Relaxed structures from a DFT study of Cu substituting for Si at the Σ19 (331)[1-10] symmetric tilt grain boundary in diamond-cubic Si

They can include metastable forms and reference structures, such as a clean host or a free molecule. Learned potentials proposed many of the starting structures, and made any amorphous part.

A periodic cell (CuSi155, net moment 0.2 μB), relaxed in r2SCAN:
156
Lattice="5.7745 8.3901 0 -5.7745 8.3901 0 0 0 32.5489" pbc="T T T"
Si -0.001 4.561 0.001
Si -1.926 5.898 0.001
Si 1.924 5.898 0.001
Si -1.926 12.952 0.001
Si 1.924 12.952 0.001
Si -0.001 14.291 0.001
Si -3.851 8.799 1.192
Si -0.001 8.798 1.192
Si 3.85 8.799 1.192
Si -1.926 7.524 1.654
Si 1.925 7.524 1.654
Si -0.001 15.916 1.662
Si -0.001 3.569 2.208
Si -1.926 11.959 2.21
Si 1.924 11.959 2.21
Si -3.852 10.658 2.611
Si -0.001 10.658 2.607
Si 3.85 10.658 2.611
Si -1.927 6.596 3.754
Si 1.925 6.596 3.754
Si -0.001 14.991 3.771
Si -0.001 5.259 3.912
Si -1.925 13.648 3.915
Si 1.923 13.648 3.915
Si -3.852 9.752 4.832
Si -0.001 9.751 4.824
Si 3.851 9.752 4.832
Si -0.001 0.043 5.23
Si -1.926 8.431 5.197
Si 1.925 8.431 5.197
Si -0.001 4.391 6.113
Si -1.925 12.779 6.116
Si 1.923 12.779 6.115
Si -1.924 3.078 6.459
Si 1.922 3.078 6.459
Si -0.001 11.465 6.451
Si -1.927 7.532 7.361
Si 1.925 7.533 7.361
Si -0.001 15.931 7.412
Si -0.001 6.199 7.649
Si -3.848 6.195 7.657
Si 3.847 6.195 7.657
Si -3.851 10.598 8.664
Si -0.001 10.59 8.65
Si 3.85 10.599 8.664
Si -1.928 9.259 8.937
Si 1.927 9.259 8.937
Si -0.001 0.888 9.008
Si 0 5.325 9.85
Si -1.928 13.707 9.855
Si 1.927 13.707 9.855
Si -1.915 4.006 10.21
Si 1.915 4.006 10.21
Si 0 12.397 10.186
Si -1.93 8.36 11.097
Si 1.928 8.36 11.097
Si 5.773 8.388 11.202
Si -3.856 7.042 11.466
Si -0.001 7.046 11.467
Si 3.853 7.041 11.468
Si -1.912 3.135 12.418
Si 1.913 3.136 12.417
Si 0 11.519 12.38
Si -1.932 10.193 12.538
Si 1.932 10.193 12.538
Si 0.001 1.811 12.744
Si -3.85 6.103 13.649
Si -0.001 6.144 13.676
Si 3.848 6.102 13.653
Si -1.923 4.842 14.083
Si 1.919 4.84 14.086
Si -0.001 13.202 14.08
Si -1.931 9.265 14.633
Si 1.934 9.265 14.633
Si 0.003 0.769 14.874
Si -3.802 7.914 15.096
Si 3.806 7.916 15.095
Si 0.001 8.004 15.088
Cu -0.012 2.599 16.275
Si -1.903 3.9 16.275
Si 1.895 3.888 16.275
Si -1.978 10.9 16.275
Si 1.974 10.901 16.275
Si 0 12.199 16.275
Si -3.802 7.914 17.454
Si 3.806 7.916 17.455
Si 0.001 8.004 17.463
Si 0.004 0.769 17.677
Si -1.931 9.266 17.917
Si 1.934 9.266 17.917
Si -1.923 4.843 18.467
Si 1.919 4.84 18.465
Si -0.001 13.202 18.47
Si -3.85 6.103 18.901
Si -0.001 6.144 18.875
Si 3.848 6.102 18.898
Si 0.001 1.811 19.806
Si -1.932 10.193 20.013
Si 1.932 10.193 20.012
Si -1.912 3.136 20.132
Si 1.913 3.136 20.133
Si 0 11.519 20.17
Si -3.856 7.042 21.084
Si -0.001 7.047 21.084
Si 3.853 7.041 21.083
Si 5.773 8.388 21.348
Si -1.929 8.36 21.454
Si 1.928 8.36 21.453
Si -1.915 4.006 22.34
Si 1.915 4.007 22.341
Si 0 12.397 22.364
Si 0 5.325 22.701
Si -1.928 13.707 22.696
Si 1.927 13.707 22.696
Si -0.001 0.889 23.542
Si -1.928 9.26 23.613
Si 1.927 9.26 23.613
Si -3.851 10.599 23.887
Si -0.001 10.59 23.9
Si 3.85 10.599 23.887
Si -3.848 6.195 24.894
Si -0.001 6.199 24.902
Si 3.847 6.195 24.894
Si -0.001 15.931 25.139
Si -1.927 7.533 25.19
Si 1.925 7.533 25.19
Si -1.924 3.079 26.092
Si 1.922 3.078 26.092
Si -0.001 11.466 26.1
Si -0.001 4.391 26.438
Si -1.925 12.779 26.435
Si 1.923 12.78 26.435
Si -0.001 0.043 27.32
Si -1.926 8.431 27.353
Si 1.925 8.431 27.353
Si -3.852 9.752 27.719
Si -0.001 9.751 27.727
Si 3.851 9.752 27.719
Si -0.001 5.259 28.639
Si -1.925 13.648 28.636
Si 1.923 13.649 28.636
Si -1.926 6.596 28.796
Si 1.925 6.596 28.796
Si -0.001 14.991 28.78
Si -3.852 10.658 29.94
Si -0.001 10.658 29.944
Si 3.85 10.658 29.94
Si -0.001 3.569 30.342
Si -1.926 11.959 30.341
Si 1.924 11.959 30.341
Si -1.926 7.524 30.896
Si 1.925 7.524 30.896
Si -0.001 15.916 30.888
Si -3.851 8.799 31.358
Si -0.001 8.798 31.359
Si 3.85 8.799 31.358

A periodic cell (CuSi155), relaxed in r2SCAN:
156
Lattice="5.7745 8.3901 0 -5.7745 8.3901 0 0 0 32.5489" pbc="T T T"
Si -0.002 4.552 0.003
Si -1.925 5.887 0.002
Si 1.924 5.886 0.002
Si -1.925 12.943 0.002
Si 1.924 12.943 0.002
Si -0.001 14.277 0.002
Si -3.85 8.782 1.192
Si 0 8.785 1.191
Si 3.849 8.785 1.191
Si -1.924 7.512 1.654
Si 1.924 7.513 1.654
Si -0.001 15.902 1.654
Si -0.001 3.557 2.202
Si -1.924 11.947 2.202
Si 1.925 11.948 2.203
Si -3.85 10.648 2.592
Si 0 10.649 2.599
Si 3.849 10.649 2.599
Si -1.924 6.581 3.749
Si 1.925 6.581 3.75
Si -0.001 14.971 3.75
Si 0 5.244 3.905
Si -1.925 13.634 3.904
Si 1.925 13.636 3.904
Si -3.849 9.738 4.8
Si 0.001 9.741 4.813
Si 3.849 9.741 4.813
Si -0.001 0.032 5.182
Si -1.925 8.422 5.181
Si 1.924 8.421 5.185
Si 0.001 4.374 6.102
Si -1.925 12.764 6.101
Si 1.925 12.769 6.102
Si -1.926 3.065 6.44
Si 1.925 3.056 6.424
Si 0.001 11.455 6.439
Si -1.923 7.526 7.343
Si 1.925 7.524 7.347
Si -0.001 15.916 7.343
Si -3.85 6.194 7.631
Si -0.002 6.191 7.629
Si 3.851 6.191 7.628
Si -3.849 10.568 8.614
Si 0.003 10.584 8.639
Si 3.847 10.584 8.64
Si -0.006 0.856 8.926
Si -1.919 9.245 8.926
Si 1.924 9.246 8.928
Si 0 5.317 9.827
Si -1.924 13.708 9.826
Si 1.925 13.716 9.83
Si 1.924 3.998 10.115
Si -1.929 4.01 10.168
Si 0.003 12.4 10.167
Si -1.91 8.345 11.09
Si 1.925 8.349 11.092
Si -0.012 16.738 11.089
Si -3.85 7.045 11.455
Si 0.01 7.015 11.474
Si 3.841 7.018 11.469
Si 1.924 3.126 12.286
Si -1.93 3.149 12.368
Si 0.005 11.54 12.368
Si -0.007 1.806 12.512
Si -1.921 10.196 12.509
Si 1.923 10.195 12.523
Si 0.032 6.093 13.696
Si 3.822 6.099 13.69
Si -3.847 6.165 13.674
Si 1.931 4.68 14.054
Si -1.934 4.845 14.069
Si 0.009 13.239 14.066
Si 0.001 0.937 14.635
Si -1.931 9.33 14.633
Si 1.923 9.263 14.619
Si -3.853 8.038 15.084
Si -0.013 8 15.082
Si 3.855 7.998 15.082
Si 0.003 2.604 16.278
Si -1.955 3.869 16.276
Cu 1.914 3.964 16.277
Si 1.918 10.882 16.276
Si -1.935 11.008 16.271
Si 0.025 12.269 16.275
Si -3.858 8.037 17.466
Si -0.02 8.003 17.473
Si 3.85 7.997 17.474
Si -0.005 0.934 17.918
Si -1.941 9.333 17.915
Si 1.917 9.264 17.933
Si 1.922 4.682 18.501
Si -1.936 4.846 18.485
Si 0.006 13.24 18.486
Si 0.028 6.097 18.861
Si 3.817 6.098 18.863
Si -3.85 6.166 18.878
Si -0.009 1.805 20.04
Si -1.924 10.198 20.04
Si 1.921 10.195 20.031
Si -1.932 3.148 20.184
Si 0.002 11.54 20.184
Si 1.921 3.128 20.269
Si -3.853 7.046 21.097
Si 0.005 7.018 21.082
Si 3.838 7.019 21.084
Si -1.915 8.348 21.461
Si 1.922 8.349 21.461
Si -0.015 16.738 21.464
Si -1.931 4.009 22.385
Si 1.921 3.998 22.441
Si -0.001 12.4 22.385
Si -0.003 5.319 22.727
Si -1.927 13.709 22.727
Si 1.923 13.716 22.721
Si -0.008 0.855 23.628
Si -1.921 9.246 23.626
Si 1.922 9.246 23.625
Si -3.851 10.568 23.942
Si 0.001 10.584 23.913
Si 3.845 10.584 23.913
Si -3.852 6.194 24.921
Si -0.004 6.191 24.924
Si 3.849 6.191 24.925
Si -1.925 7.526 25.209
Si 1.923 7.524 25.206
Si -0.003 15.916 25.21
Si -1.928 3.064 26.113
Si 1.923 3.057 26.132
Si 0 11.455 26.113
Si -0.001 4.375 26.452
Si -1.926 12.765 26.452
Si 1.924 12.769 26.45
Si -0.002 0.032 27.371
Si -1.926 8.422 27.37
Si 1.923 8.421 27.368
Si 0 9.741 27.74
Si 3.848 9.741 27.74
Si -3.851 9.737 27.755
Si -0.001 5.244 28.649
Si -1.926 13.635 28.649
Si 1.924 13.636 28.648
Si -1.925 6.582 28.804
Si 1.924 6.581 28.803
Si -0.002 14.972 28.805
Si -3.851 10.648 29.963
Si 0 10.649 29.954
Si 3.848 10.649 29.954
Si -0.002 3.557 30.352
Si -1.925 11.947 30.352
Si 1.924 11.948 30.35
Si -1.925 7.513 30.9
Si 1.924 7.512 30.9
Si -0.001 15.903 30.9
Si -3.85 8.783 31.365
Si 0 8.785 31.362
Si 3.849 8.785 31.362

A periodic cell (CuSi155, net moment 0.2 μB), relaxed in r2SCAN:
156
Lattice="5.7745 8.3901 0 -5.7745 8.3901 0 0 0 32.5489" pbc="T T T"
Si 0.001 4.538 0.004
Si -1.923 5.874 -0.003
Si 1.925 5.875 0
Si -1.925 12.929 0.003
Si 1.925 12.931 -0.002
Si -0.001 14.265 -0.002
Si -3.848 8.765 1.188
Si 0.002 8.77 1.19
Si 3.851 8.77 1.191
Si -1.921 7.496 1.651
Si 1.927 7.497 1.654
Si 0 15.886 1.652
Si 0.005 3.533 2.207
Si -1.924 11.924 2.206
Si 1.927 11.929 2.2
Si -3.846 10.618 2.603
Si 0.004 10.629 2.602
Si 3.85 10.628 2.603
Si -1.918 6.555 3.744
Si 1.928 6.558 3.749
Si 0 14.946 3.745
Si 0.006 5.22 3.908
Si -1.923 13.611 3.907
Si 1.928 13.615 3.901
Si -3.844 9.69 4.812
Si 0.008 9.713 4.815
Si 3.85 9.714 4.817
Si -1.906 8.38 5.19
Si 1.929 8.388 5.193
Si 5.767 8.383 5.191
Si 0.01 4.339 6.106
Si -1.924 12.731 6.104
Si 1.929 12.745 6.098
Si -1.923 3.04 6.44
Si 1.93 3.021 6.418
Si 0.008 11.43 6.438
Si -1.893 7.468 7.352
Si 1.931 7.486 7.359
Si -0.016 15.865 7.353
Si -3.843 6.171 7.624
Si 0.033 6.122 7.668
Si 3.834 6.129 7.66
Si -3.842 10.504 8.597
Si 0.009 10.564 8.638
Si 3.851 10.564 8.64
Si -0.012 0.818 8.914
Si -1.902 9.205 8.908
Si 1.93 9.226 8.925
Si 1.934 13.722 9.827
Si 0.048 5.231 9.893
Si -1.951 13.634 9.882
Si 1.948 3.799 10.226
Si -1.932 3.997 10.169
Si 0.023 12.391 10.163
Si 1.926 8.34 11.088
Si -1.904 8.358 11.085
Si 5.757 8.363 11.093
Si 0.016 7.002 11.476
Si 3.836 7.003 11.475
Si -3.85 7.056 11.454
Si 0.006 1.882 12.448
Si -1.944 3.168 12.376
Si -1.935 10.28 12.422
Si 0.019 11.564 12.37
Cu 1.921 3.22 12.475
Si 1.922 10.184 12.522
Si 3.823 6.143 13.702
Si -3.854 6.167 13.67
Si 0.011 6.151 13.704
Si -1.931 4.865 14.077
Si -0.006 13.256 14.076
Si 1.911 4.819 14.157
Si 0.023 0.98 14.575
Si 1.914 9.288 14.625
Si -1.984 9.387 14.562
Si 3.867 8.044 15.062
Si -3.861 8.051 15.055
Si -0.049 8.058 15.053
Si 0.007 2.558 16.275
Si -1.933 3.867 16.274
Si 1.914 3.921 16.346
Si 1.917 10.923 16.273
Si -1.952 10.954 16.271
Si -0.007 12.257 16.273
Si -3.858 8.031 17.437
Si -0.021 8.026 17.442
Si 3.848 8.022 17.448
Si -0.009 0.912 17.91
Si -1.936 9.307 17.906
Si 1.915 9.286 17.911
Si -1.935 4.86 18.475
Si 1.915 4.867 18.536
Si -0.006 13.251 18.474
Si -3.857 6.167 18.858
Si -0.015 6.168 18.872
Si 3.847 6.165 18.876
Si -0.006 1.83 20.016
Si -1.935 10.222 20.013
Si 1.917 10.214 20.013
Si -1.934 3.164 20.171
Si 1.916 3.165 20.206
Si -0.006 11.556 20.171
Si -3.856 7.063 21.079
Si -0.012 7.065 21.087
Si 3.848 7.064 21.09
Si -1.934 8.385 21.456
Si 1.918 8.378 21.456
Si 5.77 8.383 21.458
Si -1.932 4.026 22.373
Si 1.918 4.026 22.397
Si -0.005 12.417 22.373
Si -0.008 5.341 22.71
Si -1.929 13.73 22.712
Si 1.919 13.732 22.705
Si -0.004 0.88 23.623
Si -1.931 9.271 23.621
Si 1.92 9.268 23.62
Si -3.855 10.602 23.922
Si -0.005 10.602 23.905
Si 3.844 10.602 23.906
Si -3.854 6.205 24.909
Si -0.006 6.205 24.913
Si 3.846 6.205 24.914
Si -1.93 7.54 25.196
Si 1.92 7.538 25.197
Si -0.004 15.929 25.198
Si -1.929 3.077 26.108
Si 1.921 3.076 26.118
Si -0.003 11.467 26.108
Si -0.004 4.389 26.445
Si -1.928 12.778 26.446
Si 1.921 12.78 26.441
Si -0.002 0.038 27.362
Si -1.928 8.428 27.361
Si 1.922 8.427 27.361
Si -3.852 9.746 27.739
Si -0.002 9.747 27.732
Si 3.847 9.747 27.732
Si -0.002 5.249 28.646
Si -1.927 13.639 28.646
Si 1.923 13.64 28.643
Si -1.926 6.586 28.797
Si 1.923 6.586 28.799
Si -0.002 14.976 28.798
Si -0.001 10.646 29.949
Si 3.848 10.646 29.95
Si -3.851 10.645 29.954
Si -0.001 3.554 30.346
Si -1.926 11.944 30.346
Si 1.924 11.946 30.343
Si -1.924 7.507 30.898
Si 1.925 7.507 30.899
Si -0.001 15.897 30.898
Si -3.85 8.778 31.361
Si 0.001 8.781 31.36
Si 3.849 8.781 31.361

A periodic cell (CuSi155, net moment 0.6 μB), relaxed in r2SCAN:
156
Lattice="5.7745 8.3901 0 -5.7745 8.3901 0 0 0 32.5489" pbc="T T T"
Si -0.008 4.537 0.007
Si -1.932 5.873 0.002
Si 1.916 5.874 0.003
Si -1.935 12.927 0.007
Si 1.916 12.93 0.002
Si -0.01 14.263 0
Si -3.86 8.764 1.192
Si -0.009 8.769 1.194
Si 3.839 8.769 1.193
Si -1.933 7.495 1.656
Si 1.915 7.496 1.657
Si -0.012 15.884 1.654
Si -0.01 3.533 2.209
Si -1.939 11.922 2.211
Si 1.913 11.928 2.203
Si -3.863 10.617 2.607
Si -0.01 10.627 2.607
Si 3.836 10.627 2.605
Si -1.935 6.555 3.749
Si -0.017 14.943 3.747
Si 1.912 6.557 3.752
Si -0.011 5.22 3.91
Si -1.941 13.609 3.912
Si 1.912 13.614 3.904
Si -3.866 9.689 4.817
Si -0.011 9.713 4.821
Si 3.832 9.712 4.819
Si -1.928 8.383 5.195
Si 1.911 8.387 5.197
Si 5.745 8.378 5.194
Si -0.011 4.341 6.108
Si -1.946 12.728 6.11
Si 1.91 12.743 6.101
Si -1.943 3.039 6.441
Si 1.908 3.021 6.423
Si -0.012 11.429 6.444
Si -1.921 7.475 7.357
Si 1.908 7.486 7.363
Si -0.044 15.854 7.355
Si -3.867 6.17 7.628
Si 0.004 6.13 7.663
Si 3.803 6.118 7.674
Si -3.87 10.505 8.602
Si -0.011 10.565 8.644
Si 3.831 10.563 8.641
Si -0.034 0.812 8.909
Si -1.925 9.21 8.919
Si 1.91 9.226 8.928
Si 1.905 13.72 9.831
Si 0.011 5.248 9.884
Si -1.989 13.617 9.901
Si 1.882 3.797 10.234
Si -1.959 4 10.166
Si -0.005 12.387 10.174
Si 1.915 8.341 11.091
Si 5.741 8.35 11.083
Si -1.921 8.371 11.099
Si 0.003 7.008 11.48
Si 3.822 6.999 11.478
Si -3.858 7.055 11.456
Si 0.002 1.882 12.41
Si -1.949 3.168 12.371
Si 0.012 11.559 12.381
Cu 1.909 3.217 12.485
Si 1.918 10.187 12.524
Si -1.94 10.279 12.462
Si 0.03 6.139 13.702
Si -3.843 6.165 13.672
Si 3.845 6.16 13.71
Si -1.917 4.862 14.076
Si 0.007 13.257 14.08
Si 1.953 4.824 14.161
Si 0.068 1.004 14.558
Si 1.935 9.289 14.626
Si -1.944 9.365 14.582
Si -0.014 8.039 15.065
Si -3.837 8.05 15.057
Si 3.904 8.068 15.052
Si 0.032 2.567 16.27
Si -1.916 3.866 16.274
Si 1.941 3.922 16.348
Si -1.928 10.945 16.28
Si 1.934 10.923 16.275
Si 0.011 12.257 16.277
Si -3.841 8.031 17.439
Si 3.873 8.031 17.442
Si 0.003 8.021 17.452
Si 0.013 0.92 17.906
Si -1.915 9.299 17.914
Si 1.935 9.287 17.914
Si -1.917 4.861 18.476
Si 1.939 4.868 18.538
Si 0.012 13.251 18.478
Si -3.84 6.167 18.86
Si 0.005 6.163 18.879
Si 3.868 6.171 18.872
Si 0.011 1.833 20.015
Si -1.917 10.219 20.019
Si 1.934 10.215 20.016
Si -1.918 3.166 20.173
Si 1.936 3.166 20.208
Si 0.01 11.554 20.174
Si -3.843 7.063 21.082
Si 0.003 7.063 21.092
Si 3.862 7.067 21.089
Si -5.765 8.386 21.457
Si -1.92 8.383 21.461
Si 1.932 8.379 21.458
Si -1.92 4.027 22.375
Si 1.931 4.026 22.399
Si 0.006 12.417 22.375
Si 0.004 5.34 22.715
Si -1.917 13.732 22.712
Si 1.93 13.732 22.707
Si 0.006 0.881 23.624
Si -1.922 9.27 23.626
Si 1.929 9.268 23.623
Si -3.846 10.602 23.924
Si 0.004 10.602 23.908
Si 3.853 10.602 23.908
Si -3.848 6.205 24.911
Si 0.001 6.205 24.917
Si 3.853 6.205 24.915
Si -1.923 7.539 25.201
Si 1.927 7.538 25.199
Si 0.003 15.93 25.199
Si -1.925 3.076 26.11
Si 1.925 3.076 26.121
Si 0 11.466 26.11
Si -0.001 4.388 26.448
Si -1.924 12.779 26.447
Si 1.925 12.779 26.444
Si -0.001 0.037 27.364
Si -1.926 8.427 27.366
Si 1.924 8.427 27.364
Si -3.851 9.746 27.742
Si -0.001 9.747 27.735
Si 3.848 9.747 27.735
Si -0.003 5.248 28.649
Si -1.928 13.639 28.648
Si 1.922 13.639 28.646
Si -1.928 6.586 28.802
Si 1.921 6.585 28.801
Si -0.004 14.976 28.8
Si -3.855 10.644 29.957
Si -0.005 10.645 29.953
Si 3.845 10.645 29.952
Si -0.005 3.554 30.35
Si -1.93 11.944 30.349
Si 1.92 11.945 30.346
Si -1.93 7.506 30.902
Si 1.919 7.506 30.902
Si -0.007 15.896 30.901
Si -3.856 8.777 31.364
Si -0.006 8.78 31.364
Si 3.843 8.78 31.363
